Relaxed structures from a DFT study of interstitial O in amorphous In-Ga-Zn oxide (In:Ga:Zn = 1:2:1)

They can include metastable forms and reference structures, such as a clean host or a free molecule. Learned potentials proposed many of the starting structures, and made any amorphous part.

A periodic cell (Ga36In18O100Zn18), relaxed in r2SCAN:
172
Lattice="12.8322 0 0 0 12.8322 0 0 0 12.8322" pbc="T T T"
Zn 7.557 1.539 0.011
Zn 2.086 2.306 0.035
Ga 2.245 12.143 0.012
O 6.777 8.029 0.155
O 11.842 9.081 0.294
O 9.507 7.098 0.397
O 8.748 10.195 0.44
O 10.597 12.474 0.59
O 4.495 0.118 0.695
O 5.858 10.373 0.688
O 7.701 12.58 0.75
O 12.407 6.299 0.756
Ga 10.124 2.783 0.884
O 4.304 8.108 0.863
O 6.334 2.734 0.972
O 4.323 5.283 1.054
O 1.542 3.647 1.203
O 1.601 7.741 1.239
O 2.897 10.748 1.178
In 12.449 0.112 1.376
O 1.671 0.663 1.387
O 11.763 2.178 1.431
Ga 7.368 9.408 1.384
O 7.321 5.58 1.472
Ga 4.595 11.322 1.619
Ga 9.209 11.751 1.612
Zn 5.178 1.476 1.915
In 5.6 6.832 1.97
Ga 7.276 3.864 2.11
Ga 2.222 9.283 2.069
Ga 11.815 9.452 2.081
Ga 0.057 3.393 2.249
Zn 3.131 4.297 2.217
Zn 8.875 6.613 2.228
O 8.938 3.015 2.299
In 0.286 6.542 2.735
O 7.377 8.06 2.729
O 10.59 10.733 2.666
O 3.705 2.452 2.855
O 0.623 9.855 2.886
O 7.606 10.633 2.93
O 8.816 0.218 3.016
O 12.072 4.766 3.101
O 11.472 7.915 3.052
Zn 2.007 1.197 3.193
O 4.754 11.092 3.439
O 2.049 5.349 3.453
O 3.195 8.726 3.54
O 12.399 12.801 3.458
O 5.91 0.729 3.614
Ga 9.122 1.832 3.829
O 6.555 3.881 3.766
O 4.839 6.251 3.825
Ga 7.3 12.301 3.776
O 0.615 2.488 3.867
O 9.53 6.056 3.922
Ga 7.6 9.23 4.21
Ga 11.303 11.471 4.231
O 4.066 2.687 4.289
Zn 2.986 6.888 4.347
Zn 10.704 4.593 4.549
Ga 10.379 7.594 4.489
O 10.628 2.6 4.552
Ga 11.975 1.325 4.706
Ga 4.375 9.562 4.657
O 2.323 0.264 4.809
Zn 0.591 9.254 4.829
Ga 5.956 2.308 4.93
Ga 5.868 5.201 4.902
O 0.898 7.305 4.92
In 4.302 12.613 4.874
In 1.331 4.149 5.05
O 9.159 8.884 5.023
O 10.418 0.006 5.102
O 7.853 1.925 5.178
O 6.11 9.115 5.283
O 11.851 10.276 5.479
O 7.513 11.684 5.478
O 12.429 4.914 5.96
O 3.844 7.994 6.011
O 4.161 10.816 6.017
O 5.638 3.795 6.121
O 6.649 6.426 6.064
O 11.122 7.469 6.15
O 5.097 1.061 6.255
O 2.758 5.335 6.344
Ga 1.681 0.921 6.447
O 12.671 0.971 6.37
O 2.043 2.742 6.521
O 9.46 4.417 6.503
Ga 12.748 6.704 6.541
O 1.371 9.737 6.63
In 9.246 12.169 6.62
Zn 8.881 2.615 6.687
Ga 5.572 7.748 6.773
Zn 9.775 8.804 6.931
Zn 6.734 10.587 6.9
Zn 8.218 5.796 7.061
Ga 2.828 7.01 7.241
Ga 2.797 10.662 7.226
Zn 11.14 4.457 7.445
O 2.372 12.433 7.535
Ga 2.9 3.957 7.556
O 8.678 10.401 7.635
In 12.52 10.387 7.627
O 9.308 1.088 7.798
Ga 5.954 3.629 7.91
O 1.163 7.07 7.945
Ga 5.268 0.614 8.03
O 8.738 7.419 8.046
O 11.009 11.809 8.004
O 6.261 8.946 8.071
O 4.4 6.847 8.236
In 11.625 0.913 8.325
O 6.13 11.85 8.293
O 6.556 1.945 8.368
O 7.126 4.872 8.482
O 11.711 5.987 8.485
O 11.123 9.083 8.517
O 11.618 3.003 8.569
O 4.299 3.651 8.649
O 3.377 9.966 8.846
O 0.867 1.341 8.959
O 1.826 4.295 9.124
Ga 7.566 8.269 9.262
Zn 5.221 10.444 9.252
O 4.073 0.688 9.428
Ga 0.48 3.022 9.427
In 9.838 10.601 9.409
In 10.377 7.265 9.48
O 0.619 11.145 9.527
In 8.027 1.132 9.579
In 2.124 12.679 9.683
O 8.895 3.004 9.834
In 0.429 5.922 9.894
Ga 4.797 6.938 10.004
Ga 7.949 4.54 10.069
Zn 3.451 4.013 10.371
O 6.572 7.192 10.352
O 8.986 8.855 10.402
O 11.236 1.021 10.482
Ga 2.625 9.643 10.544
O 8.797 12.22 10.548
O 9.173 5.843 10.562
In 10.714 3.079 10.812
O 12.644 3.953 10.86
O 6.124 10.092 10.907
O 3.955 8.358 11.037
O 4.202 5.628 11.117
O 6.576 0.77 11.233
O 11.666 7.011 11.172
Ga 12.764 10.669 11.235
O 10.939 10.873 11.178
O 1.014 9.154 11.321
O 3.031 11.302 11.254
In 4.505 0.987 11.444
O 1.494 6.572 11.509
O 6.973 4.563 11.627
Ga 10.313 12.779 11.636
O 2.326 0.855 11.652
O 3.91 2.953 11.934
In 7.186 11.537 11.905
In 7.785 6.45 12.118
O 9.427 1.774 12.323
Ga 5.307 8.984 12.27
Zn 10.049 9.125 12.293
Zn 5.319 4.191 12.524
Ga 0.282 7.719 12.492
O 10.343 4.255 12.625
Ga 10.912 5.996 12.621
O 0.434 11.747 12.641
In 3.133 6.666 12.71

A periodic cell (Ga36In18O100Zn18), relaxed in HSE06:
172
Lattice="12.8322 0 0 0 12.8322 0 0 0 12.8322" pbc="T T T"
Zn 7.561 1.531 0.011
Zn 2.1 2.293 0.043
Ga 2.231 12.134 0.006
O 6.796 8.045 0.143
O 11.838 9.08 0.306
O 9.499 7.077 0.405
O 8.754 10.19 0.461
O 10.606 12.478 0.583
O 4.508 0.12 0.699
O 5.85 10.367 0.7
O 7.714 12.566 0.734
O 12.41 6.311 0.763
O 4.326 8.075 0.839
Ga 10.132 2.789 0.881
O 6.343 2.731 0.979
O 4.301 5.283 1.045
O 1.546 3.626 1.218
O 1.605 7.751 1.235
O 2.895 10.746 1.171
In 12.447 0.121 1.376
O 1.663 0.652 1.389
O 11.766 2.182 1.434
Ga 7.36 9.416 1.387
O 7.297 5.575 1.482
Ga 4.588 11.323 1.618
Ga 9.22 11.75 1.6
Zn 5.192 1.468 1.929
In 5.588 6.817 1.967
Ga 7.277 3.86 2.115
Ga 2.214 9.29 2.074
Ga 11.819 9.453 2.088
Zn 3.126 4.296 2.226
Zn 8.844 6.613 2.232
O 8.939 3.009 2.288
Ga 0.06 3.389 2.257
In 0.286 6.543 2.735
O 7.353 8.058 2.721
O 10.597 10.737 2.665
O 3.726 2.452 2.881
O 0.624 9.866 2.888
O 7.592 10.621 2.948
O 8.819 0.207 3.008
O 12.087 4.768 3.101
O 11.492 7.924 3.068
Zn 2.011 1.209 3.19
O 4.728 11.102 3.438
O 2.04 5.346 3.463
O 3.218 8.721 3.516
O 12.386 12.809 3.452
O 5.923 0.711 3.627
Ga 9.126 1.824 3.813
O 6.572 3.871 3.772
O 4.846 6.221 3.814
Ga 7.318 12.291 3.789
O 0.615 2.493 3.875
O 9.548 6.062 3.91
Ga 7.589 9.21 4.208
Ga 11.297 11.479 4.228
O 4.093 2.68 4.28
Zn 2.999 6.889 4.336
O 10.628 2.593 4.539
Zn 10.707 4.59 4.541
Ga 10.385 7.593 4.49
Ga 4.369 9.57 4.647
Ga 11.974 1.323 4.71
O 2.341 0.278 4.805
Zn 0.576 9.271 4.834
Ga 5.97 2.292 4.935
Ga 5.874 5.185 4.903
O 0.905 7.322 4.898
In 4.306 12.608 4.883
O 9.143 8.854 5.022
O 10.417 0.007 5.104
In 1.324 4.152 5.053
O 7.868 1.917 5.165
O 6.099 9.117 5.279
O 11.835 10.29 5.481
O 7.537 11.692 5.49
O 12.442 4.931 5.959
O 3.84 7.978 6.002
O 4.123 10.812 6.001
O 5.674 3.777 6.122
O 6.634 6.418 6.067
O 11.142 7.475 6.143
O 5.109 1.044 6.26
O 2.756 5.322 6.348
Ga 1.681 0.918 6.434
O 12.672 0.967 6.37
O 2.027 2.742 6.519
O 9.474 4.419 6.509
Ga 12.775 6.722 6.502
O 1.346 9.768 6.639
In 9.258 12.181 6.628
Zn 8.905 2.612 6.661
Ga 5.565 7.75 6.765
Zn 9.779 8.798 6.931
Zn 6.761 10.585 6.907
Zn 8.206 5.783 7.067
Ga 2.832 6.997 7.237
Ga 2.782 10.673 7.231
Zn 11.157 4.481 7.451
O 2.374 12.447 7.536
Ga 2.88 3.95 7.559
O 8.7 10.414 7.633
In 12.504 10.393 7.634
O 9.301 1.092 7.802
Ga 5.951 3.608 7.913
O 1.162 7.06 7.919
Ga 5.266 0.597 8.037
O 8.753 7.407 8.047
O 11.012 11.822 8.014
O 6.277 8.935 8.063
O 4.395 6.867 8.237
In 11.634 0.914 8.333
O 6.104 11.827 8.279
O 6.542 1.929 8.396
O 7.129 4.842 8.487
O 11.706 5.984 8.532
O 11.118 9.092 8.521
O 11.621 2.997 8.554
O 4.291 3.65 8.631
O 3.362 9.967 8.844
O 0.854 1.335 8.987
O 1.817 4.289 9.126
Ga 7.577 8.25 9.25
Zn 5.217 10.421 9.248
O 4.076 0.669 9.439
Ga 0.47 3.023 9.417
In 9.838 10.605 9.408
In 10.381 7.272 9.491
O 0.613 11.16 9.52
In 8.037 1.148 9.585
In 2.125 12.683 9.684
O 8.89 3.011 9.871
In 0.416 5.91 9.916
Ga 4.791 6.954 10.002
Ga 7.945 4.55 10.081
O 6.563 7.209 10.347
Zn 3.468 4.02 10.359
O 8.985 8.864 10.385
O 11.22 1.03 10.479
Ga 2.616 9.643 10.542
O 8.794 12.229 10.545
O 9.15 5.869 10.56
In 10.716 3.075 10.816
O 12.635 3.946 10.849
O 6.106 10.12 10.924
O 3.958 8.374 11.032
O 4.184 5.645 11.104
O 6.574 0.767 11.234
O 11.656 7.013 11.187
Ga 12.766 10.685 11.223
O 10.939 10.881 11.168
O 3.002 11.299 11.247
O 1 9.161 11.31
In 4.507 0.984 11.445
O 1.486 6.584 11.508
O 6.961 4.596 11.629
Ga 10.309 12.783 11.633
O 2.341 0.846 11.658
O 3.921 2.946 11.916
In 7.182 11.548 11.896
In 7.783 6.467 12.114
O 9.433 1.777 12.333
Ga 5.317 8.984 12.269
Zn 10.052 9.138 12.297
Zn 5.316 4.187 12.533
Ga 0.278 7.73 12.495
O 10.366 4.254 12.62
Ga 10.914 6.001 12.635
O 0.422 11.755 12.638
In 3.129 6.668 12.699

A periodic cell (Ga36In18O100Zn18, charge -1, net moment 1 μB), relaxed in r2SCAN:
172
Lattice="12.8322 0 0 0 12.8322 0 0 0 12.8322" pbc="T T T"
Zn 7.57 1.509 0.028
Ga 2.235 12.143 0.022
O 6.765 8.004 0.159
Zn 2.345 2.265 0.328
O 11.852 9.092 0.31
O 9.501 7.098 0.396
O 8.766 10.161 0.447
O 10.631 12.453 0.592
O 4.594 0.077 0.658
O 5.876 10.348 0.688
O 7.746 12.548 0.735
O 12.382 6.322 0.768
Ga 10.112 2.775 0.923
O 4.292 8.109 0.855
O 6.392 2.732 0.963
O 4.335 5.311 1.031
O 1.433 3.778 1.094
O 2.921 10.725 1.142
O 1.598 7.744 1.239
In 12.473 0.121 1.398
Ga 7.378 9.384 1.382
O 1.668 0.569 1.461
O 11.743 2.171 1.477
O 7.33 5.556 1.495
Ga 4.612 11.32 1.602
Ga 9.24 11.726 1.6
Zn 5.166 1.509 1.922
In 5.598 6.822 1.962
O 3.519 2.438 2.126
Ga 7.298 3.837 2.139
Ga 2.233 9.288 2.06
Ga 11.821 9.458 2.098
Ga 0.058 3.417 2.213
Zn 3.089 4.318 2.17
Zn 8.87 6.601 2.227
O 8.955 2.993 2.36
In 0.299 6.553 2.732
O 7.375 8.039 2.732
O 10.574 10.711 2.687
O 0.634 9.856 2.888
O 7.596 10.6 2.925
O 8.849 0.181 3.005
O 12.113 4.774 3.149
O 11.478 7.918 3.064
Zn 2.221 1.359 3.207
O 4.738 11.125 3.427
O 2.073 5.382 3.455
O 3.21 8.744 3.533
O 12.328 12.802 3.471
O 5.987 0.711 3.567
O 0.652 2.502 3.838
O 6.483 3.849 3.754
O 4.853 6.258 3.833
Ga 7.319 12.27 3.754
Ga 9.181 1.758 3.879
O 9.533 6.048 3.92
Ga 7.584 9.217 4.214
Zn 3.004 6.916 4.345
Ga 11.244 11.498 4.253
O 4.082 2.288 4.401
Zn 10.702 4.588 4.549
Ga 10.375 7.59 4.49
O 10.664 2.606 4.575
Ga 4.363 9.626 4.644
Ga 12.04 1.357 4.686
O 2.241 0.208 4.78
Zn 0.577 9.28 4.832
In 4.27 12.712 4.809
Ga 5.984 2.277 4.941
Ga 5.876 5.198 4.905
O 0.893 7.326 4.938
In 1.293 4.183 5.028
O 9.141 8.862 5.026
O 10.366 0.043 5.123
O 7.882 1.924 5.193
O 6.085 9.123 5.276
O 11.819 10.293 5.486
O 7.533 11.645 5.46
O 12.418 4.932 5.98
O 3.823 8.007 6.007
O 4.155 10.879 6
O 5.676 3.789 6.122
O 6.647 6.439 6.058
O 11.114 7.481 6.152
O 5.18 0.994 6.279
Ga 1.675 0.907 6.413
O 12.663 0.972 6.375
O 2.733 5.333 6.35
O 2.027 2.739 6.486
O 9.45 4.427 6.52
Ga 12.74 6.724 6.553
O 1.363 9.783 6.618
In 9.219 12.176 6.644
Zn 8.881 2.624 6.71
Ga 5.556 7.761 6.754
Zn 9.771 8.814 6.93
Zn 6.711 10.604 6.892
Zn 8.2 5.8 7.071
Ga 2.823 7.013 7.236
Ga 2.796 10.708 7.212
Zn 11.134 4.468 7.458
Ga 2.849 3.947 7.557
O 8.668 10.396 7.646
In 12.513 10.41 7.627
O 2.356 12.466 7.561
O 9.288 1.093 7.82
Ga 5.931 3.623 7.917
O 1.164 7.092 7.955
O 8.73 7.424 8.045
O 10.995 11.822 8.01
Ga 5.277 0.598 8.059
O 6.25 8.954 8.057
O 4.402 6.85 8.218
In 11.625 0.921 8.332
O 6.158 11.843 8.327
O 6.538 1.953 8.412
O 7.103 4.873 8.484
O 11.707 6.016 8.474
O 11.122 9.092 8.516
O 11.603 3.004 8.565
O 4.265 3.643 8.627
O 3.372 9.964 8.82
O 0.847 1.362 9.019
O 1.8 4.296 9.136
Ga 7.554 8.284 9.252
Zn 5.209 10.438 9.253
O 4.081 0.669 9.447
In 9.834 10.602 9.414
Ga 0.443 3.042 9.469
In 10.364 7.274 9.481
O 0.608 11.168 9.515
In 8.024 1.125 9.597
In 2.118 12.711 9.726
O 8.876 3.004 9.851
In 0.42 5.947 9.891
Ga 4.793 6.94 9.988
Ga 7.932 4.543 10.066
O 6.568 7.197 10.34
Zn 3.456 3.994 10.372
O 8.976 8.853 10.399
O 11.215 1.029 10.485
Ga 2.615 9.642 10.521
O 9.176 5.833 10.556
O 8.806 12.209 10.558
In 10.68 3.081 10.846
O 12.566 4.021 10.844
O 6.12 10.078 10.905
O 3.95 8.364 11.021
O 4.173 5.637 11.083
O 6.599 0.753 11.237
O 11.644 7.032 11.18
Ga 12.769 10.676 11.221
O 10.941 10.858 11.177
O 3.004 11.295 11.233
O 0.999 9.148 11.292
In 4.526 0.973 11.463
O 1.474 6.582 11.515
O 6.961 4.585 11.621
Ga 10.324 12.768 11.646
O 2.381 0.87 11.73
O 3.98 2.956 11.9
In 7.18 11.522 11.904
In 7.788 6.449 12.112
O 9.441 1.769 12.346
Ga 5.298 8.975 12.272
Zn 10.069 9.111 12.294
Ga 0.275 7.729 12.5
Zn 5.346 4.162 12.568
Ga 10.906 5.992 12.62
O 0.428 11.754 12.618
O 10.317 4.257 12.667
In 3.131 6.658 12.691

A periodic cell (Ga36In18O100Zn18, charge -1, net moment 1 μB), relaxed in HSE06:
172
Lattice="12.8322 0 0 0 12.8322 0 0 0 12.8322" pbc="T T T"
Zn 7.573 1.499 0.032
Ga 2.211 12.134 0.013
O 6.776 8.016 0.151
Zn 2.359 2.25 0.342
O 11.848 9.092 0.32
O 9.492 7.079 0.403
O 8.77 10.152 0.471
O 10.628 12.454 0.585
O 4.618 0.074 0.656
O 5.864 10.337 0.703
O 7.753 12.532 0.72
O 12.383 6.336 0.771
O 4.306 8.074 0.833
Ga 10.118 2.781 0.924
O 6.403 2.727 0.977
O 4.313 5.306 1.023
O 1.424 3.763 1.094
O 2.915 10.724 1.135
O 1.598 7.754 1.235
In 12.458 0.124 1.394
Ga 7.367 9.39 1.387
O 1.644 0.547 1.454
O 11.74 2.171 1.484
O 7.306 5.548 1.51
Ga 4.602 11.322 1.599
Ga 9.242 11.72 1.594
Zn 5.165 1.506 1.929
In 5.584 6.803 1.957
O 3.509 2.413 2.125
Ga 2.224 9.295 2.063
Ga 11.825 9.458 2.103
Ga 0.058 3.414 2.216
Ga 7.303 3.831 2.151
Zn 3.078 4.297 2.165
Zn 8.839 6.601 2.232
O 8.959 2.986 2.356
In 0.299 6.549 2.727
O 7.352 8.037 2.725
O 10.584 10.718 2.685
O 0.635 9.867 2.889
O 7.583 10.592 2.944
O 8.836 0.174 2.996
O 12.117 4.776 3.138
O 11.499 7.925 3.078
Zn 2.202 1.349 3.187
O 4.719 11.137 3.425
O 2.064 5.373 3.457
O 3.23 8.741 3.511
O 12.322 12.811 3.466
O 5.978 0.706 3.592
O 0.65 2.51 3.846
O 6.508 3.842 3.771
O 4.862 6.232 3.825
Ga 7.32 12.265 3.765
Ga 9.19 1.744 3.871
O 9.55 6.054 3.91
Ga 7.576 9.195 4.21
Ga 11.244 11.506 4.249
Zn 3.017 6.913 4.328
O 4.116 2.355 4.441
Zn 10.708 4.584 4.537
Ga 10.383 7.588 4.489
O 10.666 2.599 4.566
Ga 4.361 9.631 4.632
Ga 12.044 1.36 4.687
O 2.279 0.24 4.776
Zn 0.566 9.294 4.833
In 4.287 12.702 4.832
Ga 5.884 5.186 4.91
O 0.906 7.34 4.913
Ga 6.014 2.271 4.964
In 1.302 4.181 5.029
O 9.128 8.836 5.023
O 10.36 0.044 5.115
O 7.903 1.913 5.19
O 6.078 9.128 5.272
O 11.808 10.308 5.486
O 7.541 11.669 5.475
O 12.44 4.945 5.973
O 3.823 7.992 5.998
O 4.12 10.87 5.985
O 5.736 3.782 6.139
O 6.637 6.436 6.063
O 11.138 7.487 6.143
O 5.176 0.996 6.293
Ga 1.679 0.908 6.405
O 12.67 0.962 6.369
O 2.738 5.32 6.353
O 2.017 2.741 6.489
O 9.466 4.43 6.529
Ga 12.771 6.738 6.512
O 1.34 9.811 6.625
In 9.227 12.194 6.645
Zn 8.91 2.624 6.694
Ga 5.552 7.765 6.748
Zn 9.776 8.808 6.926
Zn 6.74 10.602 6.899
Zn 8.19 5.786 7.079
Ga 2.829 7 7.229
Ga 2.781 10.715 7.218
Zn 11.158 4.489 7.459
Ga 2.834 3.945 7.564
O 8.69 10.412 7.635
In 12.496 10.416 7.629
O 2.364 12.479 7.559
O 9.281 1.095 7.827
Ga 5.935 3.607 7.933
O 1.166 7.079 7.926
O 8.746 7.413 8.044
O 10.995 11.835 8.013
Ga 5.277 0.584 8.069
O 6.267 8.944 8.05
O 4.398 6.872 8.219
In 11.637 0.917 8.339
O 6.134 11.822 8.315
O 6.528 1.939 8.442
O 11.615 2.993 8.539
O 7.11 4.85 8.5
O 11.705 6.013 8.515
O 11.116 9.102 8.516
O 4.261 3.644 8.614
O 3.358 9.966 8.818
O 0.837 1.351 9.046
O 1.792 4.288 9.139
Ga 7.567 8.261 9.238
Zn 5.206 10.417 9.25
In 9.829 10.606 9.407
O 4.084 0.648 9.461
Ga 0.437 3.038 9.456
In 10.371 7.281 9.487
O 0.599 11.183 9.5
In 8.036 1.142 9.607
In 2.121 12.711 9.726
O 8.879 3.012 9.886
In 0.408 5.933 9.91
Ga 4.786 6.958 9.988
Ga 7.936 4.552 10.085
O 6.559 7.216 10.336
Zn 3.475 4.002 10.366
O 8.975 8.863 10.378
O 11.197 1.033 10.481
Ga 2.604 9.639 10.518
O 9.156 5.862 10.558
O 8.8 12.215 10.554
O 12.556 4.008 10.829
In 10.685 3.07 10.858
O 6.097 10.108 10.926
O 3.952 8.382 11.015
O 4.152 5.658 11.07
O 6.599 0.753 11.236
O 11.635 7.033 11.19
Ga 12.768 10.689 11.2
O 10.938 10.864 11.162
O 2.965 11.292 11.225
O 0.982 9.153 11.275
In 4.528 0.971 11.466
O 1.467 6.594 11.512
O 6.955 4.617 11.628
Ga 10.319 12.763 11.641
O 2.397 0.861 11.739
O 4.003 2.949 11.881
In 7.169 11.537 11.895
In 7.784 6.469 12.107
Ga 5.302 8.974 12.274
Zn 10.071 9.125 12.298
O 9.445 1.774 12.357
Ga 0.27 7.739 12.5
Zn 5.352 4.15 12.585
Ga 10.905 5.997 12.632
O 0.407 11.761 12.606
O 10.341 4.255 12.663
In 3.124 6.653 12.684

A periodic cell (Ga36In18O100Zn18, charge -1, net moment 1 μB), relaxed in r2SCAN:
172
Lattice="12.8322 0 0 0 12.8322 0 0 0 12.8322" pbc="T T T"
Zn 2.103 2.321 0.05
Ga 2.228 12.143 0
Zn 7.517 1.476 0.093
O 6.723 8.001 0.177
O 11.817 9.077 0.287
O 8.741 10.134 0.434
O 9.462 7.024 0.454
O 10.613 12.43 0.571
O 4.515 0.132 0.704
O 12.372 6.295 0.737
O 5.833 10.349 0.676
O 7.699 12.5 0.738
Ga 10.067 2.759 0.865
O 4.258 8.081 0.856
O 6.308 2.699 0.995
O 1.479 3.694 1.14
O 4.284 5.264 1.058
O 1.567 7.748 1.208
O 2.899 10.742 1.151
In 12.456 0.109 1.364
O 1.656 0.641 1.38
O 11.715 2.161 1.427
Ga 7.344 9.378 1.379
O 7.266 5.496 1.6
Ga 4.592 11.339 1.605
Ga 9.221 11.685 1.57
Zn 5.016 1.581 1.976
In 5.556 6.798 1.992
Ga 2.231 9.269 2.043
Ga 11.805 9.437 2.074
Ga 0.027 3.391 2.204
Ga 7.229 3.765 2.206
O 8.921 2.937 2.332
Zn 3.122 4.216 2.25
Zn 8.825 6.554 2.267
In 0.284 6.556 2.703
O 7.354 8.027 2.722
O 10.569 10.701 2.66
O 8.827 0.131 2.949
O 3.633 2.485 2.856
O 0.622 9.854 2.852
O 7.562 10.587 2.92
O 11.455 7.907 3.047
Zn 2.136 1.307 3.149
O 12.129 4.762 3.151
O 2.037 5.384 3.425
O 4.752 11.108 3.425
O 12.378 12.775 3.44
O 3.188 8.713 3.526
O 5.93 0.76 3.666
Ga 7.29 12.271 3.725
Ga 9.334 1.648 3.832
O 0.63 2.485 3.818
O 6.366 3.689 3.823
O 9.53 6.042 3.946
O 4.87 6.259 3.857
Ga 7.562 9.19 4.197
Ga 11.255 11.485 4.215
Zn 3.001 6.854 4.374
O 10.745 2.606 4.484
Ga 10.369 7.593 4.492
Zn 10.687 4.588 4.569
Ga 4.352 9.567 4.642
Ga 12.092 1.338 4.67
O 2.383 0.366 4.814
Zn 0.573 9.291 4.795
O 0.843 7.352 4.905
In 4.333 12.631 4.88
In 1.182 4.217 4.986
Ga 5.765 5.09 4.992
O 9.122 8.866 5.011
O 10.385 0.048 5.058
Ga 6.301 2.171 5.056
O 8.09 1.656 5.181
O 6.082 9.098 5.283
O 11.81 10.287 5.45
O 7.46 11.681 5.445
O 4.387 4.176 5.87
O 12.337 4.973 5.959
O 3.804 8.044 6.024
O 4.144 10.835 5.986
O 6.559 6.363 6.121
O 5.122 1.16 6.248
O 11.089 7.515 6.164
O 12.703 0.913 6.346
O 6.654 3.574 6.303
O 2.473 5.523 6.313
Ga 1.715 0.99 6.455
O 1.955 2.836 6.482
O 9.449 4.454 6.511
Ga 12.723 6.757 6.517
O 1.347 9.835 6.582
In 9.151 12.286 6.589
Zn 8.723 2.711 6.72
Ga 5.52 7.725 6.774
Zn 9.715 8.824 6.921
Zn 6.706 10.555 6.864
Zn 8.135 5.756 7.103
Ga 2.786 10.718 7.209
Ga 3.058 4.049 7.326
Ga 2.74 7.142 7.272
Zn 11.096 4.488 7.465
O 2.473 12.509 7.525
In 12.468 10.423 7.575
O 8.641 10.455 7.591
O 9.263 1.156 7.822
Ga 6.03 3.59 8.018
O 1.071 7.22 7.967
O 10.955 11.854 7.951
Ga 5.241 0.621 8.055
O 8.71 7.416 8.053
O 6.233 8.918 8.069
O 4.313 6.852 8.239
O 6.004 11.804 8.208
In 11.631 0.928 8.297
O 11.656 3.012 8.519
O 11.683 5.994 8.513
O 11.085 9.123 8.495
O 6.521 1.887 8.556
O 4.317 3.63 8.577
O 7.085 4.928 8.638
O 3.326 9.935 8.808
O 0.882 1.363 8.91
O 1.887 4.38 9.001
Zn 5.179 10.4 9.229
Ga 0.57 3.092 9.27
Ga 7.537 8.253 9.271
In 9.8 10.639 9.363
O 4.066 0.702 9.462
In 10.366 7.299 9.475
O 0.574 11.222 9.459
In 8.088 1.183 9.672
In 2.124 12.71 9.682
O 8.968 3.058 9.854
In 0.451 5.944 9.857
Ga 4.767 6.928 9.999
Ga 7.992 4.557 10.157
Zn 3.451 4.012 10.281
O 6.533 7.212 10.383
O 8.96 8.889 10.381
O 11.217 1.012 10.463
Ga 2.598 9.626 10.522
O 9.18 5.899 10.625
O 8.781 12.209 10.551
In 10.825 3.083 10.781
O 12.738 3.953 10.771
O 6.079 10.074 10.894
O 3.923 8.355 11.022
O 4.184 5.612 11.104
O 10.927 10.872 11.135
O 11.639 7.035 11.174
O 0.959 9.164 11.249
Ga 12.757 10.71 11.165
O 2.986 11.29 11.221
O 6.577 0.747 11.272
In 4.514 1.01 11.47
O 1.478 6.605 11.488
Ga 10.292 12.786 11.637
O 2.337 0.859 11.662
O 6.996 4.558 11.704
O 3.903 2.977 11.881
In 7.143 11.515 11.883
In 7.755 6.459 12.154
Zn 10.073 9.188 12.225
O 9.378 1.725 12.317
Ga 5.26 8.962 12.273
Zn 5.306 4.176 12.548
Ga 0.244 7.726 12.465
O 10.398 4.207 12.593
Ga 10.869 5.993 12.602
O 0.42 11.754 12.595
In 3.096 6.611 12.718
